Relaxed surfaces of Tl3BiTe (P4/nmm)

Miller indices refer to the conventional cell with roughly a = 5.0 Å, c = 13.1 Å. A slab's termination, or an adsorbate's site, needn't be the most stable one. Unless it was free, the lattice is the bulk crystal's, which may come from another functional.

A (001) slab (2 Bi, 2 Te and 6 Tl atoms), relaxed in r2SCAN:
10
Lattice="4.9153 0 0 0 4.9153 0 0 0 25.593" pbc="T T F"
Tl 3.686 3.686 7.045
Te 1.229 1.229 7.77
Tl 3.686 1.229 10.127
Tl 1.229 3.686 10.127
Bi 3.686 3.686 12.638
Bi 1.229 1.229 12.955
Tl 3.686 1.229 15.466
Tl 1.229 3.686 15.466
Te 3.686 3.686 17.823
Tl 1.229 1.229 18.548

A (001) slab with H added as an adsorbate (4 Bi, 1 H, 4 Te and 12 Tl atoms), relaxed in r2SCAN with the first 10 atoms held:
21
Lattice="4.9153 4.9153 0 -4.9153 4.9153 0 0 0 25.593" pbc="T T F"
Tl -1.229 3.686 5.795
Tl 3.686 3.686 5.795
Te 1.229 1.229 6.52
Te 1.229 6.144 6.52
Tl -1.229 1.229 8.877
Tl -3.686 3.686 8.877
Tl 1.229 3.686 8.877
Tl -1.229 6.144 8.877
Bi -1.229 3.686 11.388
Bi 3.686 3.686 11.388
Bi 1.148 1.148 11.599
Bi 1.325 6.241 11.607
Tl 1.213 3.651 14.003
Tl -1.264 6.128 14.003
Tl 3.652 6.054 14.141
Tl 1.139 8.567 14.141
Te -1.241 3.674 16.316
Tl 1.224 1.224 16.947
Tl 1.15 6.065 16.952
Te 3.645 3.645 17.387
H 3.605 3.605 19.054

A (001) slab with H added as an adsorbate (4 Bi, 1 H, 4 Te and 12 Tl atoms), relaxed in r2SCAN with the first 10 atoms held:
21
Lattice="4.9153 4.9153 0 -4.9153 4.9153 0 0 0 25.593" pbc="T T F"
Tl -1.229 3.686 5.795
Tl 3.686 3.686 5.795
Te 1.229 1.229 6.52
Te 1.229 6.144 6.52
Tl -1.229 1.229 8.877
Tl -3.686 3.686 8.877
Tl 1.229 3.686 8.877
Tl -1.229 6.144 8.877
Bi -1.229 3.686 11.388
Bi 3.686 3.686 11.388
Bi 1.289 1.288 11.591
Bi 1.161 6.071 11.594
Tl -1.208 1.231 14.009
Tl -3.683 3.703 14.006
Tl 1.286 3.703 14.111
Tl -1.209 6.197 14.108
H -1.188 8.622 16.2
Te -1.239 3.674 16.333
Tl -3.675 6.147 17.069
Tl 1.274 6.187 17.071
Te -1.189 8.634 17.868

A (001) slab (4 Bi, 4 Te and 12 Tl atoms), relaxed in r2SCAN with the first 10 atoms held:
20
Lattice="4.9153 4.9153 0 -4.9153 4.9153 0 0 0 25.593" pbc="T T F"
Tl -1.229 3.686 5.795
Tl 3.686 3.686 5.795
Te 1.229 1.229 6.52
Te 1.229 6.144 6.52
Tl -1.229 1.229 8.877
Tl -3.686 3.686 8.877
Tl 1.229 3.686 8.877
Tl -1.229 6.144 8.877
Bi -1.229 3.686 11.388
Bi 3.686 3.686 11.388
Bi 1.01 1.01 11.702
Bi 1.441 6.356 11.726
Tl 1.232 3.682 14.054
Tl -1.234 6.148 14.054
Tl -1.222 1.23 14.391
Tl -3.685 3.693 14.391
Te -1.088 3.827 16.539
Te 3.558 3.558 16.55
Tl 1.33 1.33 17.299
Tl 1.136 6.052 17.298

A (001) slab (4 Bi, 4 Te and 12 Tl atoms), relaxed in HSE06+D4 with the first 10 atoms held:
20
Lattice="4.9153 4.9153 0 -4.9153 4.9153 0 0 0 25.593" pbc="T T F"
Tl -1.229 3.686 5.795
Tl 3.686 3.686 5.795
Te 1.229 1.229 6.52
Te 1.229 6.144 6.52
Tl -1.229 1.229 8.877
Tl -3.686 3.686 8.877
Tl 1.229 3.686 8.877
Tl -1.229 6.144 8.877
Bi -1.229 3.686 11.388
Bi 3.686 3.686 11.388
Bi 1.229 1.229 11.67
Bi 1.229 6.144 11.67
Tl -1.229 1.229 14.21
Tl -3.686 3.686 14.21
Tl 1.229 3.686 14.21
Tl -1.229 6.144 14.21
Te -1.229 3.686 16.519
Te 3.686 3.686 16.519
Tl 1.229 1.229 17.43
Tl 1.229 6.144 17.43

A (001) slab with H added as an adsorbate (4 Bi, 1 H, 4 Te and 12 Tl atoms), relaxed in HSE06+D4 with the first 10 atoms held:
21
Lattice="4.9153 4.9153 0 -4.9153 4.9153 0 0 0 25.593" pbc="T T F"
Tl -1.229 3.686 5.795
Tl 3.686 3.686 5.795
Te 1.229 1.229 6.52
Te 1.229 6.144 6.52
Tl -1.229 1.229 8.877
Tl -3.686 3.686 8.877
Tl 1.229 3.686 8.877
Tl -1.229 6.144 8.877
Bi -1.229 3.686 11.388
Bi 3.686 3.686 11.388
Bi 1.283 5.765 11.662
Bi -3.298 6.201 11.709
Tl -0.934 1.331 14.056
Tl -3.475 3.711 14.098
Tl -0.905 6.2 14.23
Tl 1.72 3.718 14.308
Te -0.94 3.724 16.326
H -0.893 8.643 16.413
Tl -3.406 6.148 17.354
Tl 1.583 6.221 17.368
Te -0.915 8.629 18.079

A (001) slab with H added as an adsorbate (4 Bi, 1 H, 4 Te and 12 Tl atoms), relaxed in HSE06+D4 with the first 10 atoms held:
21
Lattice="4.9153 4.9153 0 -4.9153 4.9153 0 0 0 25.593" pbc="T T F"
Tl -1.229 3.686 5.795
Tl 3.686 3.686 5.795
Te 1.229 1.229 6.52
Te 1.229 6.144 6.52
Tl -1.229 1.229 8.877
Tl -3.686 3.686 8.877
Tl 1.229 3.686 8.877
Tl -1.229 6.144 8.877
Bi -1.229 3.686 11.388
Bi 3.686 3.686 11.388
Bi 1.023 1.023 11.63
Bi 1.391 6.306 11.614
Tl 1.164 3.618 14.025
Tl -1.298 6.08 14.025
Tl 3.605 6.008 14.209
Tl 1.093 8.52 14.209
Te -1.298 3.618 16.349
Tl 1.153 1.153 17.009
Tl 1.084 5.999 17.022
Te 3.577 3.577 17.117
H 3.479 3.479 18.781
